Relaxed structures from a DFT study of Zr at the coincidence interface of Mo(001) with TiN(001)

They can include metastable forms and reference structures, such as a clean host or a free molecule. Learned potentials proposed many of the starting structures, and made any amorphous part.

A periodic cell (127 Mo and 1 Zr atoms), relaxed in r2SCAN:
128
Lattice="12.6031 0 0 0 12.6031 0 0 0 12.6031" pbc="T T T"
Zr 0 0.001 0
Mo 3.169 0.001 0
Mo 6.301 0.001 0
Mo 9.433 0.001 -0.001
Mo -0.001 3.17 0
Mo 3.157 3.158 0
Mo 6.301 3.153 0
Mo 9.445 3.158 0
Mo 0 6.302 0
Mo 3.152 6.302 0
Mo 6.301 6.302 0
Mo 9.45 6.302 -0.001
Mo 0 9.434 -0.001
Mo 3.157 9.446 0
Mo 9.445 9.446 0
Mo 6.301 9.451 -0.001
Mo 1.605 1.606 1.604
Mo 4.734 1.577 1.575
Mo 7.868 1.576 1.576
Mo 10.998 1.606 1.604
Mo 1.576 4.735 1.575
Mo 4.726 4.727 1.576
Mo 7.876 4.727 1.575
Mo 11.027 4.735 1.576
Mo 1.575 7.869 1.575
Mo 4.726 7.877 1.576
Mo 7.876 7.877 1.575
Mo 11.027 7.869 1.576
Mo 1.605 10.999 1.604
Mo 4.734 11.028 1.575
Mo 7.868 11.027 1.576
Mo 10.998 10.998 1.605
Mo 3.148 3.149 3.148
Mo 9.454 3.149 3.148
Mo 3.148 9.455 3.148
Mo 9.454 9.455 3.147
Mo -0.001 0.001 3.169
Mo 3.157 0 3.157
Mo 6.301 0.001 3.152
Mo 9.445 0 3.157
Mo -0.001 3.158 3.157
Mo 6.301 3.152 3.151
Mo 0 6.302 3.152
Mo 3.151 6.302 3.151
Mo 6.301 6.302 3.153
Mo 9.451 6.302 3.151
Mo -0.001 9.446 3.157
Mo 6.301 9.452 3.151
Mo 1.576 1.576 4.734
Mo 4.726 1.577 4.726
Mo 7.877 1.576 4.726
Mo 11.027 1.576 4.734
Mo 1.576 4.727 4.726
Mo 4.727 4.729 4.728
Mo 7.874 4.728 4.727
Mo 11.027 4.727 4.726
Mo 1.576 7.877 4.726
Mo 4.728 7.876 4.728
Mo 7.875 7.876 4.728
Mo 11.027 7.877 4.726
Mo 1.576 11.028 4.734
Mo 4.726 11.028 4.726
Mo 7.877 11.028 4.726
Mo 11.027 11.027 4.735
Mo 0 0.001 6.301
Mo 3.152 0.001 6.301
Mo 6.301 0 6.301
Mo 9.451 0.001 6.301
Mo 0 3.153 6.301
Mo 3.151 3.152 6.301
Mo 6.301 3.153 6.301
Mo 9.451 3.152 6.301
Mo 0 6.302 6.301
Mo 3.153 6.302 6.301
Mo 6.301 6.302 6.301
Mo 9.45 6.302 6.301
Mo 0 9.451 6.301
Mo 3.151 9.452 6.301
Mo 6.301 9.45 6.301
Mo 9.451 9.452 6.301
Mo 1.576 1.577 7.868
Mo 4.726 1.576 7.876
Mo 7.877 1.576 7.876
Mo 11.027 1.577 7.868
Mo 1.576 4.727 7.876
Mo 4.728 4.729 7.875
Mo 7.875 4.728 7.875
Mo 11.027 4.727 7.876
Mo 1.576 7.877 7.877
Mo 4.728 7.876 7.875
Mo 7.875 7.875 7.875
Mo 11.027 7.877 7.877
Mo 1.576 11.027 7.868
Mo 4.726 11.028 7.876
Mo 7.876 11.027 7.877
Mo 11.027 11.028 7.869
Mo 0 0.001 9.433
Mo 3.157 0.001 9.445
Mo 9.445 0.001 9.445
Mo 0 3.158 9.445
Mo 6.302 6.302 9.45
Mo 0 9.446 9.445
Mo 6.301 0.001 9.45
Mo 3.148 3.149 9.455
Mo 9.455 3.149 9.454
Mo 6.301 3.152 9.451
Mo 0 6.302 9.45
Mo 3.151 6.302 9.451
Mo 9.451 6.302 9.451
Mo 3.149 9.455 9.454
Mo 6.301 9.452 9.451
Mo 9.455 9.455 9.454
Mo 1.605 1.606 10.997
Mo 4.734 1.577 11.026
Mo 7.868 1.577 11.027
Mo 10.998 1.605 10.998
Mo 1.576 4.735 11.026
Mo 4.726 4.727 11.027
Mo 7.876 4.727 11.027
Mo 11.027 4.735 11.027
Mo 1.576 7.869 11.027
Mo 4.726 7.877 11.027
Mo 7.876 7.877 11.027
Mo 11.027 7.869 11.027
Mo 1.604 10.998 10.998
Mo 4.734 11.028 11.027
Mo 7.868 11.027 11.027
Mo 10.998 10.998 10.998

A periodic cell (128 Mo and 1 Zr atoms), relaxed in r2SCAN:
129
Lattice="12.6031 0 0 0 12.6031 0 0 0 12.6031" pbc="T T T"
Mo 0.033 3.126 0.028
Mo 3.18 3.103 0.033
Mo 6.345 3.066 0.034
Mo 9.497 3.104 0.023
Mo 0.048 6.274 0.025
Mo 9.538 6.257 0.035
Mo 3.184 9.42 0.047
Mo 9.501 9.422 0.033
Mo 6.329 12.554 0.025
Mo 9.476 12.569 0.03
Mo 12.602 0.002 0.068
Mo 3.163 6.213 0.082
Zr 6.433 6.171 0.12
Mo 0.008 9.407 0.058
Mo 6.391 9.44 0.082
Mo 3.194 12.595 0.055
Mo 4.763 1.524 1.606
Mo 7.909 1.527 1.602
Mo 1.607 1.552 1.609
Mo 11.048 1.556 1.596
Mo 7.968 4.636 1.648
Mo 1.598 4.693 1.608
Mo 11.077 4.695 1.602
Mo 1.609 7.845 1.611
Mo 11.077 7.841 1.607
Mo 1.604 10.999 1.645
Mo 4.757 10.993 1.61
Mo 7.91 11.006 1.606
Mo 11.051 10.998 1.611
Mo 4.733 4.635 1.656
Mo 4.747 7.854 1.682
Mo 7.966 7.871 1.656
Mo 0.034 3.135 3.171
Mo 3.187 3.119 3.174
Mo 6.331 3.095 3.188
Mo 9.481 3.121 3.172
Mo 0.039 6.273 3.18
Mo 3.178 6.262 3.194
Mo 6.348 6.254 3.214
Mo 9.508 6.269 3.188
Mo 0.026 9.418 3.171
Mo 3.187 9.415 3.18
Mo 6.339 9.423 3.193
Mo 9.482 9.415 3.175
Mo 0.015 12.587 3.163
Mo 3.184 12.577 3.17
Mo 6.329 12.563 3.178
Mo 9.466 12.569 3.172
Mo 4.763 1.541 4.75
Mo 1.599 1.571 4.728
Mo 11.02 1.581 4.724
Mo 4.764 7.837 4.734
Mo 1.606 10.997 4.701
Mo 11.033 11.001 4.728
Mo 7.897 1.541 4.752
Mo 1.604 4.699 4.753
Mo 4.76 4.68 4.758
Mo 7.92 4.681 4.765
Mo 11.059 4.702 4.751
Mo 1.612 7.846 4.752
Mo 7.921 7.84 4.756
Mo 11.061 7.837 4.75
Mo 4.755 10.989 4.751
Mo 7.904 10.997 4.751
Mo 12.486 0.116 6.206
Mo 3.209 0.025 6.274
Mo 3.183 3.126 6.321
Mo 6.336 3.104 6.328
Mo 9.476 3.126 6.331
Mo 0.019 3.155 6.319
Mo 3.174 6.238 6.306
Mo 6.374 6.227 6.292
Mo 0.036 6.275 6.331
Mo 9.497 6.267 6.327
Mo 3.193 9.409 6.329
Mo 6.363 9.429 6.305
Mo 9.475 9.42 6.323
Mo 12.575 9.393 6.274
Mo 6.328 12.565 6.331
Mo 9.447 12.584 6.317
Mo 1.305 11.291 7.461
Mo 4.885 7.716 7.688
Mo 7.9 1.54 7.907
Mo 1.59 1.589 7.885
Mo 4.764 1.554 7.896
Mo 11.032 1.569 7.912
Mo 1.601 4.69 7.898
Mo 4.769 4.666 7.891
Mo 7.913 4.688 7.899
Mo 11.061 4.701 7.906
Mo 1.607 7.833 7.897
Mo 7.935 7.832 7.89
Mo 11.046 7.837 7.898
Mo 4.768 10.992 7.895
Mo 7.911 10.999 7.897
Mo 11.011 11.011 7.887
Mo 2.377 10.232 9.15
Mo 3.188 0.08 9.489
Mo 0.031 3.124 9.479
Mo 3.186 3.121 9.482
Mo 6.337 3.1 9.475
Mo 9.483 3.119 9.484
Mo 3.176 6.169 9.471
Mo 6.354 6.246 9.482
Mo 0.045 6.275 9.481
Mo 9.502 6.265 9.475
Mo 6.432 9.427 9.471
Mo 9.482 9.417 9.482
Mo 12.525 9.413 9.491
Mo 0.026 12.579 9.472
Mo 6.326 12.559 9.479
Mo 9.478 12.572 9.48
Mo 3.881 8.716 9.699
Mo 7.963 4.638 11.017
Mo 7.978 7.846 11.049
Mo 4.766 1.531 11.063
Mo 7.91 1.521 11.053
Mo 11.062 1.542 11.051
Mo 1.599 1.566 11.068
Mo 4.756 4.626 11.052
Mo 1.603 4.684 11.063
Mo 11.083 4.693 11.053
Mo 11.072 7.838 11.063
Mo 1.62 7.856 11.057
Mo 4.749 10.983 11.055
Mo 7.92 11 11.061
Mo 11.038 11.005 11.069
Mo 1.503 11.1 11.294
Mo 4.954 7.652 11.387

A periodic cell (73 Mo, 36 N, 36 Ti and 1 Zr atoms), relaxed in r2SCAN with the first 26 atoms held:
146
Lattice="6.3013 6.3013 0 -6.3013 6.3013 0 -0.3913 -0.3913 23.6406" pbc="T T T"
Ti 0.128 2.231 19.224
N -2.032 6.373 19.151
Ti 2.118 4.221 19.257
N -4.114 4.291 19.339
Ti 0.077 6.375 19.267
Ti -2.03 8.482 19.267
Ti 2.101 8.51 19.252
Ti 0.106 10.506 19.252
Ti -2.035 4.213 19.351
N 0.045 4.298 19.352
N 4.235 4.281 19.358
N 2.178 6.338 19.358
Ti -4.191 6.37 19.351
Ti 4.269 6.372 19.354
N 0.043 8.448 19.354
N -4.107 8.45 19.352
N 0.029 0.049 19.465
N -2.054 2.132 19.465
Mo -3.588 4.816 21.495
Mo -0.289 4.812 21.5
Mo 2.977 5.08 21.509
Mo -3.592 8.115 21.5
Mo -0.277 8.128 21.508
Mo -0.518 1.585 21.584
Mo 3.044 7.966 21.555
Mo -0.438 11.449 21.555
Mo 0.069 2.172 0.985
Mo -3.086 5.318 0.971
Mo 0.056 5.323 0.964
Mo 3.195 5.297 0.974
Mo -3.079 8.459 0.966
Mo 0.049 8.454 0.965
Mo 3.191 8.469 0.987
Mo 0.066 11.595 0.987
Mo -1.519 3.744 2.51
Mo 1.635 3.737 2.501
Mo -4.661 6.884 2.51
Mo -1.517 6.887 2.498
Mo 1.625 6.885 2.516
Mo -1.519 10.029 2.516
Mo 1.632 10.035 2.524
Mo 4.781 6.883 2.556
Mo 0.059 2.162 4.103
Mo -3.093 5.312 4.123
Mo 0.057 5.319 4.112
Mo 3.208 5.31 4.124
Mo -3.086 8.462 4.113
Mo 0.057 8.461 4.118
Mo 3.201 8.463 4.121
Mo 0.058 11.604 4.121
Mo -1.521 3.74 5.64
Mo 1.639 3.742 5.636
Mo -4.665 6.882 5.639
Mo -1.518 6.886 5.683
Mo 1.636 6.886 5.686
Mo 4.777 6.88 5.655
Mo -1.518 10.04 5.687
Mo 1.633 10.037 5.689
Mo 0.059 2.162 7.195
Mo 0.057 8.461 7.228
Mo -3.089 5.313 7.277
Mo 3.21 5.31 7.274
Mo 0.059 5.354 7.263
Mo -3.05 8.462 7.261
Mo 3.168 8.463 7.261
Mo 0.061 11.573 7.263
Mo -1.451 3.676 8.669
Mo 1.574 3.674 8.667
Mo 4.846 6.949 8.673
Mo -4.726 6.952 8.668
Mo -1.583 6.822 8.875
Mo 1.704 6.815 8.872
Mo -1.588 10.107 8.875
Mo 1.707 10.109 8.869
Mo 0.068 8.469 9.996
Zr 0.058 2.16 10.604
Mo 0.061 5.641 10.606
Mo -2.77 8.465 10.599
Mo 2.887 8.46 10.597
Mo 0.059 11.293 10.593
Mo -2.175 4.39 10.995
Mo 2.288 4.393 10.998
Mo -4.016 6.229 10.997
Mo 4.13 6.231 11.003
Ti 0.059 8.462 12.611
N 0.058 6.343 12.821
N -2.06 8.462 12.818
N 2.177 8.459 12.837
N 0.056 10.58 12.838
Ti 0.057 0.1 13.007
Ti -2.002 2.161 13.007
N 0.054 2.156 12.952
Ti 2.116 2.163 13.01
Ti -4.209 4.194 13.006
Ti 0.06 4.217 13.01
N -2.052 4.27 13.024
N 2.168 4.27 13.033
N -4.135 6.353 13.024
Ti -1.978 6.426 12.995
Ti 2.097 6.426 13.007
N 4.251 6.353 13.037
Ti -1.978 10.499 13.005
Ti -2.044 4.258 15.049
Ti -4.146 6.359 15.049
N -2.044 6.361 15.043
N 0.06 8.463 15.026
N -2.056 2.16 15.102
Ti 0.058 2.162 15.121
N -4.142 4.262 15.072
N 0.056 4.275 15.09
Ti 2.158 4.26 15.068
N 4.26 4.264 15.073
N -6.244 6.349 15.103
Ti 0.061 6.387 15.052
N 2.161 6.364 15.073
Ti 4.261 6.363 15.068
N -4.129 8.46 15.089
Ti -2.016 8.466 15.052
Ti 2.132 8.464 15.079
Ti 0.059 10.537 15.079
N 0.056 2.16 17.199
N -2.044 4.25 17.21
Ti -4.126 4.279 17.185
Ti 0.038 4.282 17.203
N 2.159 4.262 17.188
Ti 4.26 4.288 17.203
N -4.155 6.361 17.211
Ti -2.05 6.355 17.188
N 0.065 6.365 17.183
Ti 2.184 6.363 17.203
N 4.263 6.367 17.229
Ti -4.124 8.443 17.202
Ti 0.046 8.45 17.201
N -2.039 8.47 17.182
N 2.158 8.463 17.186
N 0.059 10.563 17.186
Ti 0.041 0.058 17.253
Ti -2.046 2.144 17.253
Mo -1.912 6.493 22.94
Mo 1.242 3.345 22.982
Mo -1.909 3.369 23.019
Mo -5.037 6.496 23.019
Mo 1.222 6.498 22.983
Mo -1.906 9.628 22.983
Mo 1.233 9.636 22.994
Mo 4.384 6.487 23.167

A periodic cell (73 Mo, 36 N, 36 Ti and 1 Zr atoms), relaxed in r2SCAN with the first 26 atoms held:
146
Lattice="6.3013 6.3013 0 -6.3013 6.3013 0 -0.3913 -0.3913 23.6406" pbc="T T T"
Ti 0.128 2.231 19.224
N -2.032 6.373 19.151
Ti 2.118 4.221 19.257
N -4.114 4.291 19.339
Ti 0.077 6.375 19.267
Ti -2.03 8.482 19.267
Ti 2.101 8.51 19.252
Ti 0.106 10.506 19.252
Ti -2.035 4.213 19.351
N 0.045 4.298 19.352
N 4.235 4.281 19.358
N 2.178 6.338 19.358
Ti -4.191 6.37 19.351
Ti 4.269 6.372 19.354
N 0.043 8.448 19.354
N -4.107 8.45 19.352
N 0.029 0.049 19.465
N -2.054 2.132 19.465
Mo -3.588 4.816 21.495
Mo -0.289 4.812 21.5
Mo 2.977 5.08 21.509
Mo -3.592 8.115 21.5
Mo -0.277 8.128 21.508
Mo -0.518 1.585 21.584
Mo 3.044 7.966 21.555
Mo -0.438 11.449 21.555
Mo 0.069 2.204 0.976
Mo 3.194 5.329 0.962
Mo -3.086 5.351 0.959
Mo 0.054 5.354 0.954
Mo -3.083 8.494 0.957
Mo 0.049 8.487 0.959
Mo 3.192 8.504 0.977
Mo 0.066 11.628 0.98
Mo -1.52 3.791 2.501
Mo 1.633 3.784 2.495
Mo -4.661 6.932 2.507
Mo -1.517 6.935 2.476
Mo 1.626 6.933 2.492
Mo -1.519 10.078 2.503
Mo 1.631 10.084 2.513
Mo 4.782 6.933 2.556
Mo 0.059 2.222 4.091
Mo -3.094 5.376 4.098
Mo 0.057 5.382 4.095
Mo 3.207 5.373 4.098
Mo -3.091 8.526 4.101
Mo 0.056 8.529 4.106
Mo 3.205 8.527 4.109
Mo 0.058 11.668 4.111
Mo -1.518 3.822 5.628
Mo 1.633 3.823 5.628
Mo -4.667 6.958 5.639
Mo -1.518 6.967 5.626
Mo 1.634 6.966 5.629
Mo 4.778 6.958 5.657
Mo -1.522 10.124 5.668
Mo 1.635 10.121 5.673
Mo 0.059 2.249 7.168
Mo -3.087 5.402 7.231
Mo 0.058 5.444 7.228
Mo 3.205 5.399 7.23
Mo -3.062 8.549 7.234
Mo 3.18 8.55 7.234
Mo 0.055 8.56 7.22
Mo 0.059 11.685 7.248
Mo -1.408 3.73 8.722
Mo 1.531 3.724 8.724
Mo -1.609 6.951 8.722
Mo 1.728 6.952 8.718
Mo -4.754 7.114 8.734
Mo 4.872 7.118 8.744
Mo -1.663 10.237 8.82
Mo 1.783 10.238 8.823
Mo 0.059 8.799 10.049
Mo 0.058 11.497 10.341
Mo 0.06 2.278 10.516
Zr 0.065 5.835 10.647
Mo -2.411 8.392 10.867
Mo 2.515 8.384 10.876
Mo -2.264 4.248 10.997
Mo 2.382 4.251 11
Mo -3.898 6.259 10.961
Mo 4.006 6.265 10.968
Ti 0.059 8.416 12.835
Ti 0.057 0.064 12.922
N 0.055 2.125 12.887
N 0.058 6.309 12.916
N -2.052 8.426 12.937
N 0.055 10.557 12.919
Ti -1.988 2.128 13.009
Ti 2.1 2.13 13.013
Ti -4.242 4.209 13.007
N -2.049 4.215 13.036
Ti 0.06 4.174 13.001
N 2.165 4.216 13.045
N -4.145 6.331 13.002
Ti -1.991 6.338 13.028
Ti 2.109 6.337 13.041
N 4.261 6.331 13.015
N 2.167 8.424 12.955
Ti -1.945 10.515 13.004
Ti -2.023 8.442 15.041
N 0.058 8.442 15.04
N -2.051 2.135 15.101
Ti 0.057 2.135 15.129
N -4.143 4.24 15.08
Ti -2.044 4.227 15.057
N 0.056 4.237 15.09
Ti 2.158 4.23 15.077
N -6.244 6.337 15.082
Ti -4.159 6.337 15.052
N -2.051 6.334 15.065
Ti 0.061 6.345 15.071
N 2.166 6.337 15.094
Ti 4.272 6.341 15.072
N -4.134 8.434 15.089
Ti 2.14 8.44 15.065
N -2.04 10.542 15.08
Ti 0.059 10.539 15.113
N 0.056 2.147 17.194
N -2.045 4.237 17.215
N 2.16 4.25 17.192
Ti -4.126 4.271 17.199
Ti 0.038 4.268 17.21
Ti 4.26 4.283 17.216
N -4.157 6.349 17.21
Ti -2.052 6.337 17.199
Ti 2.187 6.349 17.22
N 0.065 6.352 17.197
N 4.264 6.356 17.229
Ti -4.123 8.431 17.202
Ti 0.047 8.438 17.202
N -2.04 8.46 17.184
N 2.158 8.452 17.187
N 0.058 10.555 17.201
Ti 0.04 0.051 17.263
Ti -2.048 2.13 17.252
Mo -1.912 6.509 22.929
Mo -1.909 3.384 23.014
Mo 1.244 3.362 22.978
Mo -5.037 6.512 23.016
Mo 1.222 6.515 22.973
Mo -1.905 9.643 22.977
Mo 1.23 9.654 22.988
Mo 4.384 6.502 23.167

A periodic cell (73 Mo, 36 N, 36 Ti and 1 Zr atoms), relaxed in r2SCAN with the first 26 atoms held:
146
Lattice="6.3013 6.3013 0 -6.3013 6.3013 0 -0.3913 -0.3913 23.6406" pbc="T T T"
Ti 0.128 2.231 19.224
N -2.032 6.373 19.151
Ti 2.118 4.221 19.257
N -4.114 4.291 19.339
Ti 0.077 6.375 19.267
Ti -2.03 8.482 19.267
Ti 2.101 8.51 19.252
Ti 0.106 10.506 19.252
Ti -2.035 4.213 19.351
N 0.045 4.298 19.352
N 4.235 4.281 19.358
N 2.178 6.338 19.358
Ti -4.191 6.37 19.351
Ti 4.269 6.372 19.354
N 0.043 8.448 19.354
N -4.107 8.45 19.352
N 0.029 0.049 19.465
N -2.054 2.132 19.465
Mo -3.588 4.816 21.495
Mo -0.289 4.812 21.5
Mo 2.977 5.08 21.509
Mo -3.592 8.115 21.5
Mo -0.277 8.128 21.508
Mo -0.518 1.585 21.584
Mo 3.044 7.966 21.555
Mo -0.438 11.449 21.555
Mo 0.034 2.17 0.98
Mo -3.121 5.316 0.961
Mo 0.019 5.32 0.955
Mo 3.16 5.296 0.961
Mo -3.116 8.459 0.962
Mo 0.012 8.451 0.958
Mo 3.156 8.467 0.977
Mo 0.03 11.594 0.978
Mo -1.57 3.741 2.502
Mo 1.584 3.735 2.5
Mo -4.711 6.883 2.51
Mo -1.568 6.885 2.487
Mo 1.574 6.882 2.494
Mo -1.572 10.027 2.505
Mo 1.58 10.032 2.502
Mo 4.73 6.881 2.55
Mo -0.003 2.16 4.091
Mo -3.161 5.309 4.099
Mo -0.01 5.311 4.1
Mo 3.139 5.304 4.099
Mo -3.153 8.459 4.106
Mo -0.014 8.458 4.107
Mo 3.134 8.46 4.104
Mo -0.009 11.605 4.109
Mo -1.606 3.732 5.63
Mo 1.559 3.737 5.64
Mo -4.744 6.878 5.641
Mo 1.55 6.882 5.631
Mo 4.692 6.882 5.645
Mo 1.548 10.032 5.634
Mo -1.606 6.879 5.668
Mo -1.606 10.039 5.672
Mo -0.032 2.157 7.168
Mo -3.184 5.303 7.232
Mo -0.03 5.338 7.236
Mo 3.116 5.31 7.229
Mo -0.047 8.457 7.224
Mo 3.074 8.458 7.229
Mo -0.031 11.579 7.236
Mo -3.165 8.458 7.252
Mo -1.507 3.626 8.725
Mo 1.406 3.644 8.739
Mo 1.57 6.79 8.722
Mo -4.893 6.972 8.736
Mo 4.798 6.986 8.728
Mo 1.569 10.126 8.725
Mo -1.722 6.731 8.828
Mo -1.722 10.183 8.826
Mo -0.283 8.457 10.047
Mo -2.973 8.461 10.354
Mo -0.066 2.156 10.519
Zr 2.684 8.459 10.649
Mo 0.14 5.994 10.869
Mo 0.136 10.929 10.869
Mo -2.033 4.476 11
Mo 2.259 4.513 10.961
Mo -4.046 6.107 10.961
Mo 4.269 6.143 11.008
Ti 0.107 8.465 12.837
N 0.087 2.158 12.886
Ti 2.152 2.163 12.932
N 0.095 6.353 12.939
N -2.037 8.463 12.884
N 2.213 8.46 12.931
N 0.094 10.572 12.95
Ti 0.089 0.116 13.008
Ti -1.959 2.16 12.999
Ti -4.122 4.208 13.04
Ti 0.093 4.202 13.012
N -1.996 4.266 13.037
N 2.19 4.261 13.011
N -4.113 6.362 13.003
Ti 2.183 6.412 13.038
Ti -1.991 6.461 12.997
Ti -1.992 10.467 13.004
N 4.305 6.357 13.05
Ti 0.083 6.379 15.043
N 0.081 8.463 15.038
N -2.018 2.16 15.102
Ti 0.084 2.161 15.127
Ti 2.181 4.25 15.071
N -4.116 4.268 15.094
Ti -2.013 4.259 15.059
N 0.081 4.27 15.089
N -6.218 6.354 15.102
Ti -4.125 6.371 15.051
N -2.022 6.362 15.052
N 2.185 6.358 15.094
Ti 4.292 6.36 15.078
N -4.119 8.461 15.068
Ti -2.019 8.467 15.086
Ti 2.174 8.464 15.094
Ti 0.08 10.546 15.063
N -2.019 10.564 15.081
N 0.069 2.16 17.193
N -2.032 4.25 17.214
Ti -4.11 4.282 17.205
Ti 0.05 4.283 17.202
N 2.17 4.261 17.188
Ti 4.269 4.288 17.216
N -4.145 6.362 17.211
Ti -2.044 6.357 17.195
N 0.077 6.365 17.185
Ti 2.202 6.362 17.221
N 4.275 6.367 17.233
Ti -4.116 8.442 17.209
N -2.031 8.471 17.197
Ti 0.057 8.451 17.201
N 2.173 8.463 17.199
N 0.07 10.563 17.186
Ti 0.051 0.056 17.253
Ti -2.032 2.143 17.261
Mo -1.933 6.492 22.935
Mo 1.223 3.34 22.98
Mo -1.928 3.368 23.015
Mo -5.054 6.497 23.019
Mo 1.203 6.496 22.971
Mo -1.926 9.627 22.978
Mo 1.212 9.638 22.984
Mo 4.365 6.488 23.164

A periodic cell (73 Mo, 36 N, 36 Ti and 1 Zr atoms), relaxed in r2SCAN with the first 26 atoms held:
146
Lattice="6.3013 6.3013 0 -6.3013 6.3013 0 -0.3913 -0.3913 23.6406" pbc="T T T"
Ti 0.128 2.231 19.224
N -2.032 6.373 19.151
Ti 2.118 4.221 19.257
N -4.114 4.291 19.339
Ti 0.077 6.375 19.267
Ti -2.03 8.482 19.267
Ti 2.101 8.51 19.252
Ti 0.106 10.506 19.252
Ti -2.035 4.213 19.351
N 0.045 4.298 19.352
N 4.235 4.281 19.358
N 2.178 6.338 19.358
Ti -4.191 6.37 19.351
Ti 4.269 6.372 19.354
N 0.043 8.448 19.354
N -4.107 8.45 19.352
N 0.029 0.049 19.465
N -2.054 2.132 19.465
Mo -3.588 4.816 21.495
Mo -0.289 4.812 21.5
Mo 2.977 5.08 21.509
Mo -3.592 8.115 21.5
Mo -0.277 8.128 21.508
Mo -0.518 1.585 21.584
Mo 3.044 7.966 21.555
Mo -0.438 11.449 21.555
Mo 0.066 2.168 0.99
Mo -3.09 5.313 0.978
Mo 0.054 5.317 0.967
Mo 3.193 5.293 0.979
Mo -3.084 8.456 0.969
Mo 0.047 8.45 0.977
Mo 3.188 8.465 0.99
Mo 0.063 11.592 0.99
Mo -1.524 3.739 2.52
Mo 1.632 3.732 2.511
Mo -4.664 6.878 2.519
Mo -1.52 6.882 2.498
Mo 1.621 6.879 2.519
Mo -1.523 10.023 2.519
Mo 1.627 10.029 2.526
Mo 4.776 6.877 2.566
Mo 0.054 2.155 4.114
Mo -3.098 5.304 4.138
Mo 0.052 5.314 4.117
Mo 3.202 5.301 4.138
Mo -3.087 8.455 4.118
Mo 0.052 8.453 4.146
Mo 3.193 8.455 4.128
Mo 0.053 11.595 4.128
Mo -1.534 3.735 5.658
Mo 1.637 3.737 5.655
Mo -4.667 6.866 5.657
Mo -1.521 6.88 5.683
Mo 1.625 6.878 5.689
Mo 4.766 6.865 5.673
Mo -1.522 10.025 5.691
Mo 1.622 10.022 5.693
Mo 0.051 2.15 7.178
Mo -3.098 5.3 7.294
Mo 0.052 5.332 7.266
Mo 3.201 5.299 7.29
Mo 0.049 8.449 7.325
Mo -3.066 8.451 7.266
Mo 3.168 8.451 7.269
Mo 0.052 11.567 7.271
Mo -1.427 3.624 8.705
Mo 1.531 3.624 8.703
Mo -4.777 6.971 8.705
Mo 4.875 6.972 8.708
Mo -1.593 6.806 8.859
Mo 1.692 6.808 8.862
Mo -1.587 10.088 8.868
Mo 1.686 10.083 8.867
Mo 0.055 5.469 10.432
Mo -2.921 8.457 10.438
Zr 0.036 8.414 10.523
Mo 3.017 8.456 10.451
Mo 0.055 11.411 10.46
Mo 0.051 2.144 10.581
Mo -2.194 4.396 10.995
Mo 2.299 4.4 10.995
Mo -4.012 6.216 10.998
Mo 4.121 6.219 11.006
N 0.059 6.401 12.746
N -2.01 8.466 12.751
N 2.137 8.464 12.782
N 0.057 10.547 12.788
N 0.055 2.16 12.88
Ti 0.059 4.226 12.948
Ti -1.966 6.439 12.949
Ti 0.056 0.095 12.953
Ti -2.011 2.162 12.95
Ti 2.122 2.165 12.953
Ti -4.215 4.19 12.97
N -2.044 4.264 13.007
N 2.16 4.265 13.013
N -4.143 6.363 13.01
Ti 2.085 6.435 12.96
N 4.258 6.364 13.024
Ti -1.973 10.491 12.963
Ti 0.065 8.476 13.209
Ti -2.046 4.265 15.026
Ti 2.163 4.268 15.046
Ti -4.141 6.36 15.028
N -2.041 6.366 15.033
Ti 4.255 6.36 15.048
N 0.058 0.064 15.077
N -2.041 2.163 15.075
Ti 0.056 2.161 15.109
N 2.156 2.162 15.06
N -4.141 4.265 15.066
N 0.057 4.262 15.059
N 4.261 4.266 15.066
Ti 0.063 6.341 15.066
N 2.16 6.367 15.065
Ti -2.065 8.469 15.067
N 0.059 8.466 15.124
Ti 2.186 8.464 15.093
Ti 0.057 10.594 15.096
Ti 0.04 0.064 17.249
Ti -2.041 2.144 17.249
N 0.058 2.164 17.182
Ti -4.117 4.287 17.197
N -2.042 4.25 17.202
Ti 0.038 4.28 17.196
N 2.158 4.263 17.179
Ti 4.253 4.298 17.217
Ti -2.058 6.348 17.194
N -4.156 6.363 17.203
N 0.065 6.359 17.186
Ti 2.194 6.359 17.217
N 4.265 6.369 17.223
Ti -4.127 8.444 17.195
N -2.046 8.472 17.186
Ti 0.046 8.45 17.155
N 2.165 8.464 17.191
N 0.058 10.571 17.192
Mo -1.914 6.49 22.939
Mo 1.241 3.342 22.987
Mo -1.91 3.365 23.024
Mo -5.04 6.492 23.023
Mo 1.22 6.495 22.983
Mo -1.907 9.624 22.983
Mo 1.23 9.631 22.994
Mo 4.382 6.485 23.171
